Relaxed structures from a DFT study of C at the Σ27 (115)[1-10] symmetric tilt grain boundary in fcc Cu

They can include metastable forms and reference structures, such as a clean host or a free molecule. Learned potentials proposed many of the starting structures, and made any amorphous part.

A slab (CCu216), relaxed in r2SCAN with the first 30 atoms held:
217
Lattice="7.5851 0 0 0 13.1378 0 0 0 37.52" pbc="T T F"
Cu 1.266 6.223 17.369
Cu 3.794 6.223 17.369
Cu 6.323 6.223 17.369
Cu 1.266 12.188 17.697
Cu 3.794 12.188 17.697
Cu 6.323 12.188 17.697
Cu 0.002 4.132 17.846
Cu 2.53 4.132 17.846
Cu 5.058 4.132 17.846
Cu 1.266 9.626 17.923
Cu 3.794 9.626 17.923
Cu 6.323 9.626 17.923
Cu 0.002 1.092 18.563
Cu 2.53 1.092 18.563
Cu 5.058 1.092 18.563
Cu 0.002 7.661 18.952
Cu 2.53 7.661 18.952
Cu 5.058 7.661 18.952
Cu 1.266 3.057 19.593
Cu 3.794 3.057 19.593
Cu 6.323 3.057 19.593
Cu 0.002 10.701 19.669
Cu 2.53 10.701 19.669
Cu 5.058 10.701 19.669
Cu 1.266 5.619 19.819
Cu 3.794 5.619 19.819
Cu 6.323 5.619 19.819
Cu 1.266 12.792 20.146
Cu 3.794 12.792 20.146
Cu 6.323 12.792 20.146
Cu 5.037 5.422 6.437
Cu 2.51 5.482 6.43
Cu 7.564 5.478 6.431
C 1.243 1.748 7.016
Cu 2.563 3.09 6.976
Cu 7.502 3.082 6.977
Cu 1.252 9.646 7.024
Cu 3.781 9.646 7.019
Cu 6.308 9.644 7.018
Cu 5.033 3.04 7.08
Cu 1.244 7.243 7.584
Cu 3.783 7.233 7.582
Cu 6.294 7.231 7.583
Cu 2.569 0.57 7.653
Cu 5.041 0.639 7.722
Cu 7.51 0.561 7.652
Cu 2.523 11.347 8.291
Cu 7.569 11.343 8.295
Cu 5.046 11.384 8.258
Cu 6.301 4.748 8.397
Cu 1.244 4.757 8.395
Cu 3.772 4.75 8.397
Cu 2.517 8.916 8.978
Cu 5.043 8.927 8.975
Cu 7.57 8.915 8.98
Cu 1.247 2.292 9.09
Cu 3.776 2.295 9.094
Cu 6.301 2.293 9.095
Cu 2.514 6.496 9.673
Cu 5.042 6.506 9.678
Cu 7.569 6.495 9.673
Cu 1.252 12.991 9.738
Cu 3.781 12.998 9.73
Cu 6.31 12.995 9.734
Cu 2.514 4 10.442
Cu 5.043 4 10.442
Cu 7.571 3.999 10.441
Cu 1.254 10.621 10.4
Cu 3.789 10.629 10.396
Cu 6.306 10.629 10.397
Cu 1.255 8.224 11.019
Cu 3.779 8.229 11.018
Cu 6.314 8.232 11.019
Cu 2.517 1.529 11.17
Cu 5.045 1.528 11.167
Cu 7.573 1.53 11.169
Cu 1.255 5.751 11.696
Cu 3.784 5.752 11.698
Cu 6.312 5.753 11.699
Cu 2.523 12.299 11.854
Cu 5.048 12.299 11.86
Cu 7.578 12.298 11.852
Cu 1.258 3.217 12.476
Cu 3.786 3.215 12.481
Cu 6.314 3.215 12.481
Cu 2.525 9.928 12.481
Cu 5.052 9.927 12.478
Cu 7.581 9.925 12.48
Cu 2.523 7.483 13.016
Cu 5.053 7.487 13.013
Cu 7.582 7.481 13.016
Cu 1.258 0.803 13.317
Cu 3.788 0.803 13.326
Cu 6.314 0.802 13.327
Cu 2.525 4.962 13.678
Cu 5.054 4.963 13.675
Cu 7.583 4.962 13.679
Cu 1.261 11.602 14.002
Cu 3.789 11.6 14.003
Cu 6.321 11.6 14.004
Cu 1.264 9.147 14.495
Cu 3.794 9.146 14.495
Cu 6.32 9.148 14.495
Cu 0 2.524 14.578
Cu 2.524 2.524 14.579
Cu 5.054 2.526 14.577
Cu 1.267 6.664 14.964
Cu 3.796 6.666 14.96
Cu 6.321 6.666 14.96
Cu 2.524 0.134 15.607
Cu 5.052 0.133 15.612
Cu 7.581 0.134 15.606
Cu 1.265 4.352 15.731
Cu 3.793 4.353 15.729
Cu 6.322 4.352 15.729
Cu 0.002 10.751 16.025
Cu 2.529 10.752 16.026
Cu 5.058 10.752 16.024
Cu 0.004 8.184 16.427
Cu 2.534 8.184 16.427
Cu 5.062 8.183 16.43
Cu 1.263 2.091 16.728
Cu 3.791 2.091 16.724
Cu 6.32 2.09 16.725
Cu 1.264 8.668 20.779
Cu 3.792 8.668 20.779
Cu 6.32 8.668 20.778
Cu 0.006 1.617 21.091
Cu 2.535 1.617 21.091
Cu 5.063 1.618 21.091
Cu 0.002 4.176 21.487
Cu 2.53 4.176 21.486
Cu 5.059 4.175 21.485
Cu 1.266 10.931 21.792
Cu 3.794 10.931 21.791
Cu 6.323 10.931 21.791
Cu 2.524 6.697 21.89
Cu 5.053 6.697 21.892
Cu 7.581 6.698 21.89
Cu 1.269 0.108 22.562
Cu 3.798 0.107 22.562
Cu 6.325 0.107 22.562
Cu 2.527 9.093 22.917
Cu 5.056 9.094 22.916
Cu 7.584 9.094 22.917
Cu 1.267 2.578 23.035
Cu 3.795 2.578 23.035
Cu 6.324 2.577 23.036
Cu 1.264 5.012 23.505
Cu 3.792 5.012 23.505
Cu 6.321 5.012 23.505
Cu 0.001 11.552 23.845
Cu 2.529 11.552 23.845
Cu 5.058 11.551 23.845
Cu 1.258 7.355 24.148
Cu 3.787 7.355 24.149
Cu 6.315 7.356 24.149
Cu 2.527 0.924 24.52
Cu 5.056 0.924 24.519
Cu 7.584 0.924 24.52
Cu 1.26 9.789 24.995
Cu 3.788 9.788 24.995
Cu 6.317 9.789 24.995
Cu 2.526 3.343 25.075
Cu 5.055 3.343 25.075
Cu 7.584 3.342 25.075
Cu 2.522 5.703 25.629
Cu 5.05 5.703 25.629
Cu 7.578 5.703 25.629
Cu 1.258 12.34 25.835
Cu 3.787 12.34 25.835
Cu 6.315 12.34 25.835
Cu 2.518 8.083 26.263
Cu 5.046 8.084 26.263
Cu 7.575 8.083 26.263
Cu 1.256 1.651 26.542
Cu 3.784 1.652 26.542
Cu 6.313 1.651 26.542
Cu 2.516 10.567 27.026
Cu 5.045 10.567 27.026
Cu 7.573 10.567 27.026
Cu 1.257 4.061 27.184
Cu 3.785 4.061 27.184
Cu 6.314 4.061 27.184
Cu 1.251 6.44 27.698
Cu 3.779 6.441 27.699
Cu 6.308 6.441 27.699
Cu 2.516 13.039 27.891
Cu 5.044 13.039 27.892
Cu 7.573 13.039 27.891
Cu 1.249 8.827 28.302
Cu 3.777 8.827 28.302
Cu 6.306 8.827 28.302
Cu 2.517 2.349 28.582
Cu 5.045 2.349 28.582
Cu 7.573 2.349 28.582
Cu 1.25 11.209 29.099
Cu 3.778 11.209 29.099
Cu 6.306 11.209 29.099
Cu 2.515 4.979 29.316
Cu 5.043 4.979 29.315
Cu 7.571 4.979 29.316
Cu 1.251 0.645 29.978
Cu 3.779 0.646 29.979
Cu 6.308 0.646 29.979
Cu 1.255 7.124 30.05
Cu 3.783 7.125 30.051
Cu 6.312 7.124 30.051
Cu 2.515 9.372 30.357
Cu 5.044 9.372 30.357
Cu 7.572 9.372 30.357
Cu 1.251 3.171 30.469
Cu 3.78 3.171 30.469
Cu 6.308 3.172 30.47
Cu 2.513 11.901 31.023
Cu 5.042 11.901 31.022
Cu 7.57 11.901 31.023

A slab (CCu216), relaxed in r2SCAN with the first 30 atoms held:
217
Lattice="7.5851 0 0 0 13.1378 0 0 0 37.52" pbc="T T F"
Cu 1.266 6.223 17.369
Cu 3.794 6.223 17.369
Cu 6.323 6.223 17.369
Cu 1.266 12.188 17.697
Cu 3.794 12.188 17.697
Cu 6.323 12.188 17.697
Cu 0.002 4.132 17.846
Cu 2.53 4.132 17.846
Cu 5.058 4.132 17.846
Cu 1.266 9.626 17.923
Cu 3.794 9.626 17.923
Cu 6.323 9.626 17.923
Cu 0.002 1.092 18.563
Cu 2.53 1.092 18.563
Cu 5.058 1.092 18.563
Cu 0.002 7.661 18.952
Cu 2.53 7.661 18.952
Cu 5.058 7.661 18.952
Cu 1.266 3.057 19.593
Cu 3.794 3.057 19.593
Cu 6.323 3.057 19.593
Cu 0.002 10.701 19.669
Cu 2.53 10.701 19.669
Cu 5.058 10.701 19.669
Cu 1.266 5.619 19.819
Cu 3.794 5.619 19.819
Cu 6.323 5.619 19.819
Cu 1.266 12.792 20.146
Cu 3.794 12.792 20.146
Cu 6.323 12.792 20.146
Cu 7.571 5.191 6.449
Cu 5.028 5.249 6.463
Cu 2.527 5.25 6.464
C 7.571 8.477 6.947
Cu 1.301 9.825 6.997
Cu 3.779 9.782 7.045
Cu 6.256 9.823 6.995
Cu 2.513 2.784 7.157
Cu 5.046 2.783 7.157
Cu 7.571 2.767 7.165
Cu 6.286 7.148 7.425
Cu 1.275 7.151 7.426
Cu 1.26 0.548 7.47
Cu 6.305 0.548 7.47
Cu 3.781 0.562 7.473
Cu 3.781 7.172 7.528
Cu 2.524 11.571 8.218
Cu 5.033 11.573 8.214
Cu 7.569 11.586 8.219
Cu 1.254 4.632 8.415
Cu 3.778 4.64 8.419
Cu 6.302 4.632 8.415
Cu 2.53 8.918 8.928
Cu 5.035 8.916 8.928
Cu 7.576 8.909 8.962
Cu 1.252 2.256 9.223
Cu 3.779 2.266 9.218
Cu 6.306 2.257 9.224
Cu 2.51 6.474 9.605
Cu 5.05 6.473 9.605
Cu 7.573 6.462 9.616
Cu 1.251 13.015 9.832
Cu 3.777 13.03 9.841
Cu 6.302 13.016 9.831
Cu 1.259 10.631 10.326
Cu 3.785 10.637 10.339
Cu 6.31 10.631 10.326
Cu 2.519 4 10.494
Cu 5.043 4.002 10.494
Cu 7.573 4.002 10.491
Cu 1.264 8.222 10.984
Cu 3.787 8.219 10.97
Cu 6.308 8.222 10.983
Cu 2.513 1.523 11.264
Cu 5.046 1.525 11.265
Cu 7.574 1.519 11.262
Cu 1.261 5.781 11.672
Cu 3.786 5.78 11.673
Cu 6.313 5.78 11.672
Cu 2.519 12.274 11.896
Cu 5.048 12.276 11.898
Cu 7.576 12.273 11.889
Cu 2.526 9.912 12.441
Cu 5.055 9.912 12.442
Cu 7.583 9.913 12.431
Cu 1.256 3.229 12.526
Cu 3.786 3.223 12.527
Cu 6.317 3.227 12.525
Cu 2.532 7.494 13.003
Cu 5.053 7.494 13.004
Cu 7.584 7.493 12.996
Cu 1.256 0.788 13.374
Cu 3.784 0.789 13.376
Cu 6.311 0.787 13.373
Cu 0 4.994 13.669
Cu 2.527 4.988 13.667
Cu 5.058 4.989 13.668
Cu 1.259 11.58 14.012
Cu 3.788 11.582 14.012
Cu 6.319 11.579 14.012
Cu 1.263 9.147 14.478
Cu 3.795 9.148 14.479
Cu 6.327 9.148 14.478
Cu 2.524 2.527 14.6
Cu 5.054 2.529 14.601
Cu 7.582 2.528 14.599
Cu 1.27 6.68 14.954
Cu 3.797 6.675 14.96
Cu 6.325 6.679 14.954
Cu 2.522 0.128 15.626
Cu 5.052 0.129 15.627
Cu 7.58 0.13 15.627
Cu 1.264 4.365 15.723
Cu 3.794 4.363 15.72
Cu 6.323 4.364 15.723
Cu 0.001 10.745 16.033
Cu 2.529 10.744 16.029
Cu 5.058 10.744 16.029
Cu 0.006 8.187 16.427
Cu 2.534 8.19 16.423
Cu 5.064 8.189 16.422
Cu 1.263 2.101 16.737
Cu 3.791 2.1 16.736
Cu 6.32 2.101 16.736
Cu 1.263 8.669 20.779
Cu 3.791 8.669 20.779
Cu 6.319 8.668 20.779
Cu 0.006 1.618 21.091
Cu 2.534 1.618 21.091
Cu 5.062 1.617 21.091
Cu 0.001 4.176 21.486
Cu 2.529 4.176 21.485
Cu 5.058 4.176 21.484
Cu 1.264 10.932 21.792
Cu 3.793 10.932 21.791
Cu 6.321 10.932 21.791
Cu 2.524 6.699 21.887
Cu 5.052 6.699 21.887
Cu 7.581 6.698 21.889
Cu 1.269 0.108 22.562
Cu 3.797 0.108 22.562
Cu 6.326 0.108 22.561
Cu 2.526 9.095 22.917
Cu 5.054 9.095 22.916
Cu 7.583 9.095 22.915
Cu 1.267 2.579 23.034
Cu 3.795 2.579 23.032
Cu 6.323 2.579 23.034
Cu 1.263 5.013 23.503
Cu 3.791 5.014 23.502
Cu 6.319 5.013 23.503
Cu 0 11.553 23.845
Cu 2.528 11.553 23.845
Cu 5.057 11.553 23.845
Cu 1.257 7.357 24.146
Cu 3.785 7.357 24.145
Cu 6.313 7.357 24.146
Cu 2.527 0.926 24.519
Cu 5.055 0.926 24.519
Cu 7.584 0.926 24.518
Cu 1.259 9.79 24.993
Cu 3.787 9.791 24.994
Cu 6.316 9.79 24.993
Cu 2.526 3.345 25.072
Cu 5.054 3.344 25.073
Cu 7.582 3.345 25.072
Cu 2.521 5.705 25.627
Cu 5.049 5.704 25.627
Cu 7.578 5.705 25.626
Cu 1.258 12.343 25.834
Cu 3.786 12.343 25.835
Cu 6.314 12.343 25.834
Cu 2.517 8.085 26.26
Cu 5.045 8.085 26.26
Cu 7.574 8.085 26.26
Cu 1.255 1.654 26.541
Cu 3.784 1.654 26.542
Cu 6.312 1.654 26.541
Cu 2.515 10.569 27.024
Cu 5.044 10.569 27.024
Cu 7.572 10.569 27.024
Cu 1.256 4.063 27.181
Cu 3.784 4.063 27.182
Cu 6.313 4.063 27.181
Cu 1.251 6.443 27.696
Cu 3.779 6.443 27.697
Cu 6.307 6.443 27.696
Cu 2.515 13.042 27.89
Cu 5.044 13.041 27.89
Cu 7.572 13.042 27.89
Cu 1.248 8.829 28.299
Cu 3.776 8.829 28.299
Cu 6.305 8.829 28.299
Cu 2.516 2.352 28.581
Cu 5.045 2.352 28.581
Cu 7.573 2.352 28.581
Cu 1.248 11.211 29.097
Cu 3.777 11.211 29.096
Cu 6.306 11.211 29.097
Cu 2.514 4.981 29.313
Cu 5.043 4.981 29.313
Cu 7.571 4.981 29.313
Cu 1.249 0.648 29.977
Cu 3.778 0.649 29.977
Cu 6.306 0.648 29.977
Cu 1.255 7.127 30.048
Cu 3.783 7.126 30.049
Cu 6.311 7.127 30.048
Cu 2.514 9.374 30.354
Cu 5.043 9.374 30.353
Cu 7.571 9.374 30.354
Cu 1.251 3.174 30.468
Cu 3.779 3.175 30.468
Cu 6.308 3.174 30.468
Cu 2.512 11.903 31.02
Cu 5.04 11.903 31.02
Cu 7.569 11.903 31.02

A slab (CCu216), relaxed in r2SCAN with the first 30 atoms held:
217
Lattice="7.5851 0 0 0 13.1378 0 0 0 37.52" pbc="T T F"
Cu 1.266 6.223 17.369
Cu 3.794 6.223 17.369
Cu 6.323 6.223 17.369
Cu 1.266 12.188 17.697
Cu 3.794 12.188 17.697
Cu 6.323 12.188 17.697
Cu 0.002 4.132 17.846
Cu 2.53 4.132 17.846
Cu 5.058 4.132 17.846
Cu 1.266 9.626 17.923
Cu 3.794 9.626 17.923
Cu 6.323 9.626 17.923
Cu 0.002 1.092 18.563
Cu 2.53 1.092 18.563
Cu 5.058 1.092 18.563
Cu 0.002 7.661 18.952
Cu 2.53 7.661 18.952
Cu 5.058 7.661 18.952
Cu 1.266 3.057 19.593
Cu 3.794 3.057 19.593
Cu 6.323 3.057 19.593
Cu 0.002 10.701 19.669
Cu 2.53 10.701 19.669
Cu 5.058 10.701 19.669
Cu 1.266 5.619 19.819
Cu 3.794 5.619 19.819
Cu 6.323 5.619 19.819
Cu 1.266 12.792 20.146
Cu 3.794 12.792 20.146
Cu 6.323 12.792 20.146
Cu 2.512 5.334 6.495
Cu 5.04 5.335 6.495
Cu 7.569 5.334 6.495
Cu 1.251 9.742 7.048
Cu 3.78 9.742 7.047
Cu 6.308 9.742 7.047
Cu 2.514 2.805 7.161
Cu 5.043 2.805 7.161
Cu 7.571 2.805 7.161
Cu 1.255 0.558 7.466
Cu 3.784 0.557 7.466
Cu 6.312 0.558 7.466
Cu 1.25 7.217 7.538
Cu 3.778 7.218 7.537
Cu 6.306 7.218 7.537
Cu 2.514 11.55 8.202
Cu 5.043 11.55 8.202
Cu 7.571 11.55 8.202
Cu 1.249 4.642 8.418
Cu 3.777 4.642 8.419
Cu 6.305 4.642 8.418
Cu 2.516 8.92 8.935
Cu 5.044 8.92 8.935
Cu 7.573 8.92 8.935
Cu 1.248 2.26 9.215
Cu 3.776 2.26 9.215
Cu 6.305 2.26 9.215
Cu 2.515 6.473 9.625
Cu 5.044 6.473 9.625
Cu 7.572 6.473 9.624
Cu 1.25 13.012 9.818
Cu 3.778 13.012 9.818
Cu 6.307 13.012 9.818
Cu 1.256 10.632 10.334
Cu 3.784 10.632 10.334
Cu 6.313 10.632 10.333
Cu 2.515 4 10.491
Cu 5.044 4 10.491
Cu 7.572 4 10.49
Cu 1.256 8.222 10.974
Cu 3.784 8.223 10.974
Cu 6.312 8.222 10.974
Cu 2.517 1.516 11.254
Cu 5.045 1.516 11.254
Cu 7.574 1.516 11.254
Cu 1.257 5.774 11.681
Cu 3.786 5.774 11.681
Cu 6.314 5.774 11.681
Cu 2.521 12.273 11.887
Cu 5.049 12.273 11.887
Cu 7.578 12.273 11.888
Cu 2.526 9.913 12.442
Cu 5.054 9.913 12.442
Cu 7.583 9.913 12.442
Cu 1.258 3.221 12.522
Cu 3.787 3.221 12.521
Cu 6.316 3.221 12.522
Cu 2.527 7.494 12.996
Cu 5.055 7.494 12.997
Cu 7.584 7.494 12.996
Cu 1.256 0.787 13.368
Cu 3.785 0.788 13.368
Cu 6.314 0.788 13.368
Cu 0 4.984 13.671
Cu 2.528 4.984 13.67
Cu 5.057 4.984 13.67
Cu 1.263 11.582 14.011
Cu 3.792 11.582 14.011
Cu 6.32 11.582 14.011
Cu 1.266 9.147 14.481
Cu 3.795 9.147 14.481
Cu 6.324 9.148 14.481
Cu 2.526 2.526 14.598
Cu 5.055 2.526 14.598
Cu 7.583 2.526 14.599
Cu 1.269 6.677 14.954
Cu 3.797 6.677 14.954
Cu 6.325 6.677 14.954
Cu 2.524 0.129 15.625
Cu 5.052 0.129 15.626
Cu 7.581 0.129 15.627
Cu 1.265 4.363 15.724
Cu 3.793 4.363 15.723
Cu 6.322 4.363 15.724
Cu 0.001 10.745 16.029
Cu 2.53 10.745 16.03
Cu 5.058 10.745 16.03
Cu 0.006 8.187 16.425
Cu 2.534 8.187 16.424
Cu 5.063 8.187 16.424
Cu 1.263 2.099 16.736
Cu 3.792 2.1 16.735
Cu 6.32 2.1 16.737
Cu 1.263 8.671 20.779
Cu 3.791 8.671 20.779
Cu 6.32 8.671 20.779
Cu 0.006 1.618 21.09
Cu 2.536 1.618 21.09
Cu 5.062 1.618 21.089
Cu 0.001 4.173 21.483
Cu 2.53 4.176 21.483
Cu 5.057 4.175 21.483
Cu 1.265 10.934 21.792
Cu 3.794 10.934 21.793
Cu 6.323 10.934 21.792
Cu 2.522 6.7 21.887
Cu 5.054 6.699 21.886
Cu 7.58 6.698 21.887
Cu 1.268 0.11 22.56
Cu 3.797 0.11 22.563
Cu 6.325 0.11 22.561
Cu 2.525 9.099 22.916
Cu 5.056 9.099 22.917
Cu 7.583 9.096 22.917
Cu 1.268 2.575 23.034
Cu 3.795 2.577 23.035
Cu 6.321 2.575 23.034
Cu 1.263 5.009 23.496
Cu 3.79 5.011 23.501
Cu 6.317 5.01 23.494
Cu 2.526 11.559 23.846
Cu 5.057 11.557 23.846
Cu 7.584 11.556 23.845
Cu 1.259 7.355 24.144
Cu 3.785 7.358 24.133
Cu 6.312 7.356 24.144
Cu 2.526 0.922 24.524
Cu 5.055 0.919 24.525
Cu 7.583 0.919 24.522
Cu 1.261 9.798 24.997
Cu 3.787 9.8 24.991
Cu 6.314 9.799 24.998
Cu 2.526 3.345 25.071
Cu 5.053 3.342 25.073
Cu 7.583 3.334 25.069
Cu 2.522 5.707 25.621
Cu 5.047 5.707 25.618
Cu 7.576 5.692 25.609
Cu 1.256 12.337 25.843
Cu 3.785 12.333 25.845
Cu 6.316 12.338 25.843
Cu 7.576 8.095 26.229
Cu 2.528 8.096 26.256
Cu 5.038 8.097 26.256
Cu 1.254 1.653 26.543
Cu 3.783 1.657 26.546
Cu 6.314 1.651 26.545
Cu 2.51 10.556 27.041
Cu 5.052 10.557 27.042
Cu 7.575 10.564 27.04
Cu 1.254 4.06 27.182
Cu 3.782 4.074 27.18
Cu 6.308 4.054 27.181
Cu 1.3 6.431 27.668
Cu 6.266 6.425 27.663
Cu 3.782 6.451 27.704
Cu 2.512 13.047 27.892
Cu 5.046 13.048 27.892
Cu 7.572 13.047 27.902
Cu 1.25 8.809 28.337
Cu 3.779 8.836 28.324
Cu 6.308 8.806 28.333
Cu 2.517 2.359 28.587
Cu 5.042 2.36 28.585
Cu 7.573 2.369 28.582
C 7.57 7.185 28.956
Cu 1.253 11.206 29.105
Cu 3.776 11.229 29.099
Cu 6.3 11.205 29.104
Cu 2.547 4.959 29.327
Cu 5.013 4.958 29.327
Cu 7.572 5.047 29.348
Cu 3.777 0.645 29.974
Cu 1.25 0.66 29.979
Cu 6.305 0.657 29.975
Cu 3.775 7.14 30.091
Cu 1.391 7.142 30.235
Cu 6.161 7.144 30.231
Cu 2.532 9.416 30.403
Cu 5.018 9.412 30.403
Cu 7.567 9.44 30.414
Cu 3.779 3.14 30.496
Cu 1.242 3.199 30.463
Cu 6.315 3.196 30.464
Cu 2.508 11.919 31.03
Cu 5.043 11.918 31.028
Cu 7.569 11.917 31.023

A slab (CCu216), relaxed in r2SCAN with the first 30 atoms held:
217
Lattice="7.5851 0 0 0 13.1378 0 0 0 37.52" pbc="T T F"
Cu 1.266 6.223 17.369
Cu 3.794 6.223 17.369
Cu 6.323 6.223 17.369
Cu 1.266 12.188 17.697
Cu 3.794 12.188 17.697
Cu 6.323 12.188 17.697
Cu 0.002 4.132 17.846
Cu 2.53 4.132 17.846
Cu 5.058 4.132 17.846
Cu 1.266 9.626 17.923
Cu 3.794 9.626 17.923
Cu 6.323 9.626 17.923
Cu 0.002 1.092 18.563
Cu 2.53 1.092 18.563
Cu 5.058 1.092 18.563
Cu 0.002 7.661 18.952
Cu 2.53 7.661 18.952
Cu 5.058 7.661 18.952
Cu 1.266 3.057 19.593
Cu 3.794 3.057 19.593
Cu 6.323 3.057 19.593
Cu 0.002 10.701 19.669
Cu 2.53 10.701 19.669
Cu 5.058 10.701 19.669
Cu 1.266 5.619 19.819
Cu 3.794 5.619 19.819
Cu 6.323 5.619 19.819
Cu 1.266 12.792 20.146
Cu 3.794 12.792 20.146
Cu 6.323 12.792 20.146
Cu 5.037 5.399 6.434
Cu 7.57 5.449 6.429
Cu 2.505 5.454 6.429
Cu 1.254 9.588 7.003
Cu 3.8 9.568 6.993
Cu 6.292 9.569 6.992
Cu 5.035 2.998 7.09
Cu 2.514 3.091 7.072
Cu 7.56 3.085 7.076
Cu 2.585 0.723 7.609
Cu 7.495 0.712 7.611
Cu 1.248 7.218 7.588
Cu 3.78 7.196 7.587
Cu 6.298 7.195 7.585
Cu 5.04 0.626 7.738
C 1.252 12.543 7.655
Cu 2.593 11.332 8.202
Cu 7.507 11.322 8.202
Cu 5.049 11.327 8.276
Cu 3.778 4.746 8.408
Cu 6.3 4.743 8.408
Cu 1.244 4.764 8.408
Cu 2.524 8.908 8.973
Cu 5.045 8.906 8.976
Cu 7.566 8.907 8.976
Cu 1.247 2.314 9.092
Cu 3.773 2.298 9.102
Cu 6.305 2.297 9.1
Cu 2.516 6.495 9.687
Cu 5.042 6.497 9.686
Cu 7.568 6.497 9.688
Cu 1.256 12.997 9.725
Cu 3.79 12.999 9.743
Cu 6.305 12.997 9.742
Cu 1.256 10.623 10.379
Cu 3.783 10.625 10.385
Cu 6.313 10.621 10.386
Cu 2.514 4 10.454
Cu 5.043 4.006 10.456
Cu 7.572 4.001 10.453
Cu 1.255 8.227 11.018
Cu 3.786 8.23 11.025
Cu 6.31 8.23 11.024
Cu 2.513 1.528 11.168
Cu 5.046 1.532 11.174
Cu 7.578 1.527 11.167
Cu 1.257 5.754 11.709
Cu 3.782 5.755 11.708
Cu 6.314 5.757 11.71
Cu 2.521 12.297 11.86
Cu 5.051 12.294 11.854
Cu 7.58 12.298 11.859
Cu 1.257 3.214 12.488
Cu 3.785 3.212 12.491
Cu 6.315 3.213 12.492
Cu 0 9.931 12.47
Cu 2.524 9.931 12.47
Cu 5.054 9.928 12.481
Cu 2.525 7.492 13.02
Cu 5.053 7.486 13.02
Cu 7.583 7.488 13.019
Cu 1.257 0.803 13.319
Cu 3.786 0.8 13.323
Cu 6.313 0.801 13.323
Cu 2.526 4.961 13.684
Cu 5.055 4.963 13.682
Cu 7.582 4.961 13.683
Cu 1.264 11.601 14.007
Cu 3.794 11.6 14.008
Cu 6.319 11.6 14.009
Cu 3.792 9.149 14.493
Cu 1.266 9.153 14.494
Cu 6.326 9.151 14.495
Cu 2.525 2.518 14.585
Cu 5.054 2.522 14.583
Cu 7.583 2.519 14.584
Cu 1.267 6.666 14.96
Cu 3.796 6.665 14.962
Cu 6.323 6.666 14.962
Cu 2.523 0.134 15.606
Cu 5.052 0.134 15.611
Cu 7.582 0.134 15.606
Cu 1.265 4.35 15.731
Cu 3.793 4.351 15.73
Cu 6.322 4.351 15.73
Cu 0.001 10.752 16.028
Cu 2.531 10.753 16.028
Cu 5.058 10.75 16.031
Cu 0.007 8.184 16.427
Cu 2.534 8.184 16.428
Cu 5.062 8.186 16.424
Cu 1.263 2.092 16.732
Cu 3.791 2.091 16.729
Cu 6.32 2.091 16.729
Cu 1.263 8.669 20.778
Cu 3.791 8.668 20.78
Cu 6.32 8.668 20.78
Cu 0.006 1.618 21.091
Cu 2.534 1.618 21.091
Cu 5.063 1.618 21.092
Cu 0.001 4.176 21.487
Cu 2.529 4.176 21.487
Cu 5.058 4.176 21.485
Cu 1.265 10.932 21.792
Cu 3.794 10.932 21.791
Cu 6.322 10.932 21.791
Cu 2.523 6.698 21.89
Cu 5.053 6.698 21.89
Cu 7.582 6.698 21.89
Cu 1.269 0.108 22.562
Cu 3.797 0.108 22.562
Cu 6.326 0.108 22.562
Cu 2.526 9.095 22.916
Cu 5.055 9.095 22.918
Cu 7.583 9.095 22.916
Cu 1.267 2.578 23.034
Cu 3.795 2.578 23.035
Cu 6.323 2.578 23.035
Cu 1.263 5.012 23.506
Cu 3.791 5.013 23.504
Cu 6.32 5.013 23.504
Cu 0 11.553 23.845
Cu 2.528 11.553 23.845
Cu 5.057 11.553 23.846
Cu 1.257 7.356 24.148
Cu 3.785 7.356 24.147
Cu 6.314 7.356 24.147
Cu 2.527 0.925 24.52
Cu 5.055 0.925 24.519
Cu 7.584 0.925 24.52
Cu 1.259 9.79 24.994
Cu 3.787 9.79 24.994
Cu 6.316 9.79 24.994
Cu 2.526 3.344 25.074
Cu 5.054 3.344 25.073
Cu 7.582 3.344 25.074
Cu 2.521 5.704 25.629
Cu 5.049 5.704 25.628
Cu 7.577 5.704 25.629
Cu 1.258 12.342 25.835
Cu 3.786 12.342 25.836
Cu 6.315 12.343 25.836
Cu 2.517 8.085 26.262
Cu 5.045 8.085 26.261
Cu 7.574 8.085 26.262
Cu 1.256 1.654 26.542
Cu 3.784 1.654 26.542
Cu 6.312 1.654 26.542
Cu 2.515 10.568 27.025
Cu 5.044 10.568 27.024
Cu 7.572 10.568 27.025
Cu 1.256 4.063 27.183
Cu 3.784 4.063 27.183
Cu 6.312 4.063 27.183
Cu 1.25 6.443 27.698
Cu 3.779 6.443 27.698
Cu 6.306 6.443 27.698
Cu 2.515 13.042 27.891
Cu 5.044 13.041 27.892
Cu 7.572 13.042 27.891
Cu 1.248 8.829 28.3
Cu 3.777 8.829 28.301
Cu 6.305 8.829 28.301
Cu 2.516 2.352 28.581
Cu 5.045 2.352 28.582
Cu 7.573 2.352 28.581
Cu 1.249 11.211 29.097
Cu 3.777 11.211 29.097
Cu 6.306 11.211 29.097
Cu 2.514 4.981 29.315
Cu 5.043 4.981 29.315
Cu 7.571 4.981 29.315
Cu 1.25 0.648 29.978
Cu 3.778 0.649 29.979
Cu 6.306 0.649 29.979
Cu 1.255 7.126 30.05
Cu 3.783 7.127 30.05
Cu 6.312 7.127 30.05
Cu 2.514 9.374 30.355
Cu 5.043 9.374 30.355
Cu 7.571 9.374 30.355
Cu 1.251 3.174 30.469
Cu 3.779 3.174 30.469
Cu 6.308 3.174 30.469
Cu 2.512 11.903 31.021
Cu 5.04 11.903 31.021
Cu 7.569 11.903 31.021
